Relaxed point defects in Na2Fe2Ge2N (C2/m)

Each is one defect in a periodic cell, named by the atoms that it adds and removes. Nearby atoms may have rearranged, and its site needn't be the most stable one. Unless it was free, the lattice is the bulk crystal's, which may come from another functional.

One N vacancy (Fe16Ge16N7Na16), relaxed in r2SCAN:
55
Lattice="-4.5364 7.6994 5.5955 10.8766 0 -0.2019 -21.7531 15.3989 0.4038" pbc="T T T"
N -10.876 7.699 0.203
Fe 7.143 1.878 0.301
Fe 1.706 3.889 0.389
Fe -3.728 5.754 0.502
Fe -3.728 9.645 0.502
Fe -9.173 7.699 0.628
Fe -9.171 11.509 0.591
Fe -14.61 13.521 0.705
Fe -19.525 15.399 0.837
Na 4.935 3.833 1.469
Na -0.515 5.784 1.583
Ge 2.49 5.776 1.644
Ge -2.959 3.829 1.737
Na -5.958 7.699 1.688
Ge -2.976 7.699 1.704
Na -5.941 11.566 1.671
Na -11.392 9.615 1.785
Ge -8.386 9.623 1.846
Na -11.41 13.473 1.779
Ge -13.836 11.57 1.939
Ge -8.41 13.398 1.853
Na -16.785 15.399 1.92
Ge -13.838 15.399 2.046
Na -22.286 17.325 1.981
Ge -19.286 17.4 2.055
Ge 3.874 5.699 3.742
Na 6.874 5.774 3.815
Ge -1.575 7.699 3.751
Na 1.371 7.699 3.877
Ge -7.003 9.7 3.944
Ge -1.576 11.529 3.856
Na -4.003 9.625 4.017
Ge -7.026 13.477 3.95
Na -4.02 13.484 4.012
Na -9.47 11.532 4.125
Ge -12.436 15.399 4.093
Na -9.455 15.399 4.108
Ge -12.453 19.269 4.058
Ge -17.902 17.321 4.152
Na -14.897 17.314 4.214
Na -20.347 19.266 4.327
Fe 4.113 7.699 4.96
Fe -0.803 9.578 5.092
Fe -6.24 11.59 5.203
Fe -6.239 15.399 5.17
Fe -11.684 13.453 5.294
Fe -11.684 17.345 5.294
Fe -17.117 19.208 5.405
N 0.902 9.614 5.494
Fe -22.557 21.219 5.496
N -4.536 11.579 5.594
N -9.974 13.458 5.695
N -9.974 17.339 5.695
N -15.412 19.218 5.796
N -20.851 21.184 5.898
